Relaxed structures: amorphous Al48Zr35Hf17 oxide

A learned potential made each cell by melting and quenching, and DFT then relaxed it at 0 K.

A cell of the glass, with its volume free (Al18Hf6O65Zr13), relaxed in r2SCAN+rVV10:
102
Lattice="10.5577 0 0 0 10.5577 0 0 0 10.5577" pbc="T T T"
O 9.04 1.038 0.232
Al 5.329 1.32 0.156
O 3.948 3.101 0.188
O 6.461 10.43 0.228
Hf 7.158 6.148 0.332
O 2.437 8.987 0.307
O 3.775 6.272 0.418
O 10.423 9.341 0.453
O 3.738 0.743 0.841
O 6.037 4.576 0.895
Al 4.231 4.68 1.057
Zr 2.296 2.25 1.292
O 2.261 4.455 1.327
O 0.895 6.797 1.411
O 6.168 1.916 1.576
O 10.513 2.631 1.578
O 8.701 5.947 1.644
O 4.527 8.831 1.619
Hf 9.652 7.794 1.692
O 8.304 9.543 1.709
Al 3 9.87 1.712
O 1.497 0.424 1.913
Al 7 0.302 1.973
Hf 9.928 0.4 1.987
O 6.547 7.033 2.304
Al 1.458 5.521 2.473
Al 6.129 3.365 2.568
O 4.605 4.396 2.811
O 8.211 1.263 2.979
Al 5.535 8.336 2.967
O 10.444 9.285 3.099
O 7.625 4.144 3.162
Al 7.752 5.996 3.216
O 2.799 2.11 3.321
Zr 9.437 3.121 3.432
O 0.195 4.769 3.367
O 2.701 9.323 3.433
O 6.189 9.978 3.381
O 10.498 1.422 3.823
O 2.572 5.929 3.777
O 9.048 7.175 3.829
Al 4.295 5.616 4.02
O 5.679 2.339 4.073
O 4.511 7.379 4.077
Zr 1.515 0.329 4.176
Al 2.699 7.824 4.422
Al 10.186 8.5 4.646
O 0.965 7.359 4.737
O 7.035 6.104 4.9
Zr 6.525 0.76 5.017
Zr 3.746 2.641 5.053
O 9.703 3.68 5.304
Hf 0.658 5.288 5.32
O 4.649 4.608 5.431
O 2.023 3.686 5.621
O 0.387 9.865 5.605
O 2.668 0.907 5.687
Al 8.336 7.044 5.669
O 8.69 8.79 5.721
O 8.201 1.365 6.043
O 3.047 8.513 6.107
O 5.736 9.577 6.099
O 5.013 1.413 6.26
O 9.764 6.279 6.376
Hf 6.131 5.3 6.626
O 2.145 5.874 6.716
Zr 9.402 10.445 6.846
Al 9.227 2.895 6.858
Zr 3.89 10.289 6.877
O 7.656 3.972 6.992
O 4.931 6.878 7.144
O 0.059 1.63 7.181
Al 3.202 7.136 7.229
Al 2.029 4.17 7.389
O 7.57 6.797 7.352
O 0.169 4.249 7.551
Zr 6.305 8.435 7.721
O 2.946 2.55 7.807
Al 1.544 1.448 8.128
O 7.687 9.812 8.13
O 2.193 10.382 8.232
O 5.446 4.374 8.289
Zr 9.496 5.787 8.398
O 8.609 2.489 8.635
O 4.675 9.386 8.575
Al 7.006 3.389 8.651
O 10.082 9.959 8.651
O 2.751 7.533 8.892
Al 4.179 3.319 8.963
O 2.788 4.66 8.953
O 0.348 7.117 9.013
O 5.692 2.158 9.182
Hf 1.128 9.003 9.381
O 7.926 4.856 9.489
O 6.116 7.471 9.702
O 1.211 1.973 9.831
O 0.018 4.78 10.03
Zr 9.969 2.798 10.121
Zr 1.758 5.915 10.131
Zr 8.4 9.758 10.073
Zr 4.296 8.15 10.28
O 8.613 7.656 10.363

A cell of the glass, with its volume free (Al18Hf6O65Zr13), relaxed in r2SCAN+rVV10:
102
Lattice="10.5508 0 0 0 10.5508 0 0 0 10.5508" pbc="T T T"
O 10.19 2.699 0.14
Zr 2.49 7.27 0.074
O 1.892 0.821 0.171
O 8.106 8.3 0.326
Hf 0.614 4.631 0.469
Zr 6.61 9.951 0.618
O 4.916 3.164 0.73
O 4.433 10.009 0.82
O 10.464 9.42 0.885
Zr 8.495 1.926 0.982
Zr 6.423 6.677 1.023
O 0.676 6.785 1.238
O 2.439 5.077 1.406
O 6.674 1.132 1.725
Hf 0.957 0.397 1.918
O 8.289 6.317 1.901
O 5.799 8.38 1.941
O 3.118 7.697 2.005
Al 5.867 2.685 2.104
Zr 9.43 8.19 2.109
O 10.231 4.235 2.311
O 5.66 5.446 2.317
Al 4.069 9.172 2.322
O 7.523 3.413 2.357
O 9.828 1.604 2.599
O 7.997 9.547 2.609
O 2.599 10.195 2.645
Al 8.55 4.792 2.711
O 1.924 2.071 2.868
Hf 1.844 6.499 3.022
Al 0.6 3.087 3.432
O 4.75 2.307 3.47
O 10.496 9.847 3.539
Al 3.418 0.959 3.586
O 10.448 7.102 3.728
O 4.8 10.085 3.677
Al 5.214 5.852 3.948
Zr 6.588 9.103 4.046
O 3.473 5.714 4.216
O 1.058 4.807 4.371
O 8.659 5.259 4.382
Zr 9.045 0.944 4.478
O 5.897 7.319 4.458
O 2.041 7.875 4.624
O 7.091 0.525 4.84
O 0.106 2.341 4.93
Al 4.926 3.064 5.037
O 5.891 4.513 4.962
Al 10.171 5.819 5.07
O 8.495 8.582 5.07
O 2.93 0.813 5.238
Hf 0.114 8.796 5.248
Al 2.495 4.872 5.438
O 8.35 2.669 5.562
O 3.383 3.47 5.726
Zr 7.684 4.446 5.992
O 9.824 0.027 6.135
Al 2.683 7.608 6.244
O 10.06 7.112 6.344
Al 6.242 0.514 6.421
O 5.364 2.103 6.444
O 6.358 9.22 6.405
Al 10.308 2.921 6.561
O 9.923 4.689 6.592
O 1.988 5.994 6.681
Al 7.89 8.185 6.711
Zr 3.122 1.71 6.906
O 1.507 8.771 6.878
O 7.224 6.547 7.035
O 4.218 7.51 7.09
O 1.394 2.866 7.377
O 4.523 0.007 7.566
Al 5.101 8.937 7.629
O 7.316 1.022 7.701
Al 9 0.366 7.78
O 7.351 3.99 7.887
O 9.663 2.066 7.969
Zr 0.326 6.205 8.055
O 8.523 9.124 8.086
O 2.082 0.489 8.208
Zr 5.664 6.309 8.399
Al 1.253 9.41 8.494
O 4.871 4.476 8.576
Zr 6.051 2.409 8.723
O 3.933 2.247 8.921
O 10.4 10.452 8.954
O 0.183 7.943 9.112
O 5.756 8.282 9.123
Hf 0.803 1.882 9.16
Al 8.126 4.496 9.369
O 1.823 5.788 9.429
O 9.776 5.106 9.462
O 2.695 8.908 9.478
Zr 3.704 0.31 9.731
O 5.787 0.715 9.788
O 7.061 5.808 9.837
Al 9.347 9.171 9.812
O 1.878 3.4 10.06
O 7.49 3.067 10.161
Hf 3.69 4.239 10.261
O 8.391 0.251 10.432
O 4.372 6.308 10.361

A cell of the glass, with its volume free (Al16Hf7O62Zr12), relaxed in r2SCAN+rVV10:
97
Lattice="10.4605 0 0 0 10.4605 0 0 0 10.4605" pbc="T T T"
O 5.317 6.885 0.142
Zr 0.686 0.997 0.274
Al 8.65 4.792 0.286
O 3.205 1.252 0.428
Hf 3.071 9.453 0.449
O 6.073 2.043 0.524
O 2.549 4.264 0.585
Zr 6.142 8.689 0.764
O 9.322 0.324 1.014
O 7.058 4.751 1.108
Zr 1.577 6.036 1.124
O 8.044 8.042 1.07
O 0.181 7.649 1.18
O 10.079 4.921 1.306
O 1.462 9.952 1.611
O 1.002 2.271 1.722
Al 6.499 3.179 1.849
Hf 5.241 5.828 1.904
O 4.415 9.338 1.947
Zr 2.912 2.648 1.973
O 4.732 3.846 2.045
O 8.044 2.179 2.141
O 3.356 6.597 2.201
O 6.903 10.126 2.274
Al 0.419 8.829 2.516
O 6.224 7.445 2.602
Al 8.555 0.38 2.652
Al 10.055 5.125 3.025
Al 8.026 7.823 2.954
O 9.255 9.17 3.115
O 1.237 5.71 3.178
O 4.234 1.629 3.417
O 8.924 6.362 3.43
O 6.584 3.641 3.566
Zr 5.3 10.403 3.554
O 2.684 3.656 3.774
Al 2.895 7.276 3.786
O 1.408 8.284 3.85
O 5.003 5.683 4.092
O 9.254 1.009 4.187
O 10.094 3.833 4.217
Hf 8.256 2.879 4.368
Hf 4.687 3.645 4.397
O 4.227 8.345 4.383
O 6.735 1.312 4.518
Al 5.679 7.252 4.702
O 7.394 7.739 4.708
Zr 1.585 4.719 5.179
Al 8.563 6.458 5.28
O 7.819 4.843 5.411
O 2.443 6.577 5.381
O 5.603 9.928 5.497
Al 9.419 0.036 5.621
O 10.388 6.247 5.716
Al 1.069 7.831 5.672
O 3.468 4.147 6.038
O 10.144 8.948 5.991
O 5.739 3.148 6.312
O 2.149 9.378 6.338
Zr 6.459 1.011 6.548
O 8.22 2.418 6.451
O 5.405 7.355 6.489
Zr 4.083 9.1 6.577
O 0.085 1.001 6.684
O 8.033 10.086 6.753
Al 7.35 4.092 6.905
O 8.408 6.996 7.074
O 0.907 4.178 7.239
Al 4.601 4.179 7.399
O 4.627 0.468 7.52
O 1.154 7.521 7.63
O 8.882 4.352 7.795
Al 8.145 8.603 7.758
Zr 0.617 9.751 7.802
Hf 9.912 2.563 7.89
O 6.143 4.963 7.943
Hf 10.064 5.974 7.86
O 3.609 5.577 8.346
O 3.845 8.118 8.344
Zr 5.545 6.868 8.453
O 4.009 3.032 8.629
O 6.823 1.367 8.682
Al 2.482 6.998 8.727
O 6.836 8.382 8.948
O 9.568 8.663 8.902
Zr 2.246 3.999 9.049
O 9.6 0.891 9.078
O 1.072 2.428 9.201
Zr 4.864 1.324 9.431
O 1.151 5.742 9.391
O 1.76 10.113 9.381
O 8.973 6.184 9.693
O 8.879 3.2 9.971
O 4.922 9.861 10.035
Hf 8.02 1.526 10.383
O 2.522 7.564 10.432
Al 9.346 7.749 10.432

A cell of the glass, with its volume free (Al18Hf6O65Zr13), relaxed in r2SCAN+rVV10:
102
Lattice="10.7274 0 0 0 10.7274 0 0 0 10.7274" pbc="T T T"
O 7.069 3.674 0.029
Hf 5.106 3.248 0.197
O 3.453 2.022 0.442
Zr 7.104 10.616 0.493
O 4.125 4.83 0.551
Al 10.466 5.321 0.588
O 9.723 9.764 0.584
Al 7.852 5.032 0.859
O 4.919 7.546 0.878
O 10.68 7.171 0.98
Al 6.644 7.402 0.99
Al 1.876 2.745 1.136
Al 3.649 6.379 1.133
O 1.185 4.499 1.217
Hf 10.222 0.998 1.371
O 5.524 0.048 1.818
Hf 3.439 0.137 1.809
O 1.595 1.095 1.932
O 9.236 5.101 1.935
O 6.567 5.714 1.94
O 7.551 8.516 2.021
O 8.002 0.55 2.246
O 9.833 2.61 2.304
O 5.526 2.809 2.267
Zr 9.792 8.616 2.454
O 2.612 3.442 2.787
Al 1.784 5.01 2.843
O 3.058 6.273 2.799
O 3.116 9.322 2.932
O 10.461 10.508 3.086
Zr 6.528 1.201 3.341
Al 4.146 3.009 3.386
O 0.391 7.876 3.637
O 4 1.271 3.749
O 5.615 7.475 3.727
Al 6.884 8.759 3.656
Zr 9.473 3.93 3.761
Hf 6.125 5.508 3.917
O 0.464 5.157 4.018
O 8.012 5.328 4.271
Zr 3.588 8 4.346
O 8.51 8.851 4.306
O 7.832 2.409 4.355
O 6.066 10.148 4.407
Al 0.049 0.739 4.539
O 4.905 4.008 4.601
O 10.678 2.523 4.772
Al 3.288 0.665 5.259
Hf 0.304 6.893 5.345
O 2.422 6.688 5.379
O 1.583 0.942 5.543
O 9.587 0.374 5.748
O 3.297 9.72 5.694
O 2.618 3.587 5.925
Al 1.161 2.65 6.044
O 6.367 5.78 6.048
O 9.175 7.038 5.993
O 4.759 7.927 6.042
O 9.209 4.145 6.14
Al 8.134 5.592 6.156
O 0.336 8.765 6.347
Zr 8.879 9.267 6.349
Zr 8.289 2.059 6.424
O 4.405 1.293 6.491
Al 2.439 5.284 6.472
Zr 5.587 9.833 6.51
O 7.326 0.217 6.737
O 6.591 3.015 6.77
Hf 4.715 3.315 6.814
O 0.773 5.521 6.936
O 7.04 8.417 6.936
Al 5.159 6.581 7.034
O 4.002 5.277 7.228
Zr 1.689 9.562 7.607
O 0.659 2.882 7.716
O 8.336 5.737 8.019
Zr 10.067 4.586 8.215
O 2.975 8.242 8.176
O 8.831 2.748 8.298
O 2.312 0.729 8.406
O 4.952 9.986 8.416
O 10.574 0.198 8.463
O 8.947 8.853 8.53
O 5.527 7.017 8.687
O 4.515 2.943 8.836
Zr 7.541 7.454 8.815
Al 0.802 1.577 8.888
Zr 4.168 0.918 9.225
O 0.798 8.778 9.38
O 0.354 5.822 9.591
Al 10.053 9.692 9.566
Zr 4.276 8.369 9.741
Al 8.396 2.794 9.969
O 5.965 1.241 10.247
O 9.427 4.208 10.298
Al 1.015 7.304 10.258
O 6.631 8.825 10.298
O 8.679 1.206 10.601
O 0.683 2.066 10.568
O 7.785 6.533 10.643
O 3.595 10.128 10.649
O 2.695 7.217 10.656

A cell of the glass, with its volume free (Al18Hf6O65Zr13), relaxed in r2SCAN+rVV10:
102
Lattice="10.564 0 0 0 10.564 0 0 0 10.564" pbc="T T T"
O 10.115 3.424 0.1
O 2.872 7.542 0.149
O 7.601 1.139 0.328
Zr 4.896 8.002 0.333
O 9.366 6.551 0.435
Al 1.746 8.997 0.377
Zr 9.268 10.368 0.587
O 3.372 4.392 0.737
O 1.185 5.609 0.783
Al 7.925 7.373 1.003
Al 5.917 0.749 1.082
Al 2.781 1.408 1.094
Al 5.069 4.531 1.105
O 1.516 2.61 1.44
O 2.539 10.265 1.436
O 4.877 6.254 1.456
O 5.304 9.607 1.486
Al 0.092 6.803 1.599
O 8.514 8.884 1.74
O 4.363 1.521 1.799
Al 1.918 4.315 1.84
O 10.017 1.001 1.924
Al 10.231 2.755 1.873
O 8.443 3.221 1.91
O 0.985 8.261 1.927
O 7.05 7.075 2.502
O 5.668 3.905 2.604
O 6.579 1.059 2.746
O 0.188 4.154 3.015
O 9.709 6.66 3.054
Hf 4.045 10.318 3.145
O 2.773 4.508 3.366
Zr 5.283 6.586 3.48
Zr 7.431 2.587 3.583
O 3.966 8.038 3.558
Al 0.976 8.82 3.59
Zr 8.211 8.106 3.931
Zr 4.382 3.305 4.019
Al 9.377 5.248 4.051
O 3.432 1.528 4.192
O 7.723 4.702 4.157
O 10.011 9.385 4.238
O 2.252 9.9 4.168
O 8.922 1.815 4.712
O 1.388 7.478 4.671
O 4.98 9.918 4.84
O 6.548 7.3 4.919
Zr 1.399 4.195 4.969
O 5.103 5.184 4.971
O 7.714 9.861 5.014
O 5.885 2.55 5.109
Al 9.268 0.126 5.172
O 8.925 6.726 5.392
O 0.965 2.359 5.575
O 10.074 4.563 5.551
Zr 3.073 8.586 5.589
O 3.237 3.596 5.876
Hf 6.932 5.452 5.934
Al 6.27 10.193 5.975
Hf 2.775 1.524 6.158
O 1.84 5.656 6.33
Hf 0.194 7.129 6.381
O 7.689 3.6 6.555
Zr 9.458 2.67 6.719
O 4.083 7.123 6.737
O 9.77 0.569 6.814
O 3.508 10.214 6.785
Al 5.994 2.668 6.925
O 1.388 8.741 6.851
O 6.589 0.94 7.164
O 6.344 8.94 7.184
Hf 3.546 5.165 7.314
O 9.458 8.499 7.341
O 4.284 2.022 7.474
O 5.612 4.455 7.487
O 1.642 1.167 7.824
O 6.92 6.721 7.78
Al 5.253 7.706 7.916
Al 7.852 8.439 7.984
O 0.036 3.608 8.117
O 0.262 6.563 8.284
Zr 0.347 9.896 8.272
Zr 3.81 0.285 8.743
O 8.142 2.194 8.678
Al 7.146 0.707 8.936
O 2.357 4.808 8.904
O 4.638 6.208 9.141
O 4.713 8.892 9.116
O 8.249 4.91 9.238
Al 6.481 5.531 9.15
O 8.029 9.735 9.213
O 2.195 9.749 9.347
Zr 1.097 2.399 9.392
Zr 10.214 5.286 9.512
O 10.422 0.92 9.672
O 5.534 0.77 9.808
O 2.943 1.75 9.974
O 0.038 9.029 10.229
Al 2.898 5.804 10.27
O 6.75 7.169 10.281
Hf 8.026 3.17 10.417
O 6.202 4.182 10.402

A cell of the glass, with its volume free (Al18Hf6O65Zr13), relaxed in r2SCAN+rVV10:
102
Lattice="10.6627 0 0 0 10.6627 0 0 0 10.6627" pbc="T T T"
O 10.574 8.499 0.012
O 5.087 3.898 0.137
Al 0.166 6.736 0.421
O 6.7 1.206 0.6
O 0.015 4.92 0.628
Zr 0.585 10.264 0.819
Zr 4.235 10.42 0.798
Al 0.631 3.268 0.901
O 1.874 7.16 0.895
O 9.023 0.083 0.997
Al 3.343 3.879 1.223
O 4.473 8.263 1.208
O 6.691 5.929 1.326
Al 7.859 7.357 1.307
O 0.727 1.549 1.388
O 9.527 6.891 1.743
O 2.542 10.648 1.926
O 4.001 2.311 2.037
O 3.82 5.53 1.95
O 7.131 8.666 2.222
Zr 7.454 0.13 2.261
O 1.829 3.521 2.286
Al 2.667 6.913 2.449
O 5.335 10.442 2.449
Al 2.208 1.772 2.53
Al 5.472 5.583 2.607
O 0.388 9.547 2.737
Al 5.261 8.577 2.865
Al 10.209 5.939 3.087
O 7.005 1.934 3.323
Al 5.278 2.344 3.267
O 9.074 4.625 3.342
O 1.393 5.997 3.318
O 5.764 4.083 3.432
O 3.178 8.384 3.374
Al 2.079 9.863 3.542
O 5.555 6.921 3.686
O 8.623 10.643 3.945
O 2.224 1 4.143
Zr 7.64 3.815 4.367
O 10.087 7.161 4.355
O 5.751 9.174 4.499
Hf 9.943 9.19 4.479
O 4.701 1.621 4.754
O 2.869 3.87 4.864
Al 1.818 5.245 4.873
O 1.244 9.276 5.026
O 8.984 2.531 5.251
O 7.605 5.692 5.413
O 8.275 8.307 5.41
Al 8.537 0.848 5.493
O 0.215 5.006 5.594
Zr 6.461 7.507 5.565
Hf 3.024 2.225 5.818
Zr 5.247 10.512 5.813
O 2.512 6.403 6.057
Zr 9.392 6.58 6.191
O 9.83 10.503 6.171
O 7.008 0.83 6.328
O 1.017 2.065 6.29
O 3.359 10.085 6.436
O 6.672 3.611 6.514
Hf 10.239 3.399 6.622
Zr 1.949 8.371 6.637
O 5.57 6.054 6.979
O 5.816 8.896 7.002
O 10.601 7.87 7.176
O 4.617 1.405 7.312
Al 6.278 2.128 7.308
O 8.966 4.822 7.388
Al 7.134 5.158 7.37
O 3.207 3.771 7.539
O 7.826 7.15 7.649
Hf 0.293 0.661 7.678
Zr 3.688 5.785 7.668
O 9.36 1.945 7.935
O 1.446 9.732 8.012
O 3.325 7.905 8.111
O 0.5 3.904 8.432
O 2.025 1.506 8.529
Zr 3.353 10.594 8.529
Al 2.115 3.282 8.847
Hf 6.455 8.35 8.851
O 7.891 9.857 8.88
O 6.761 2.135 8.975
Zr 9.497 8.48 9.021
O 7.322 4.858 9.243
O 10.271 0.018 9.486
Zr 9.476 4.542 9.504
O 2.88 5.786 9.458
O 10.071 6.472 9.453
O 5.294 6.723 9.636
O 4.923 9.472 9.589
Zr 8.482 1.103 9.871
O 4.198 1.244 10.065
Hf 3.414 7.624 10.188
Al 5.615 2.251 10.312
O 7.868 7.769 10.271
O 2.529 9.635 10.311
Al 6.094 5.34 10.4
O 9.56 2.783 10.571
O 2.224 3.392 10.563
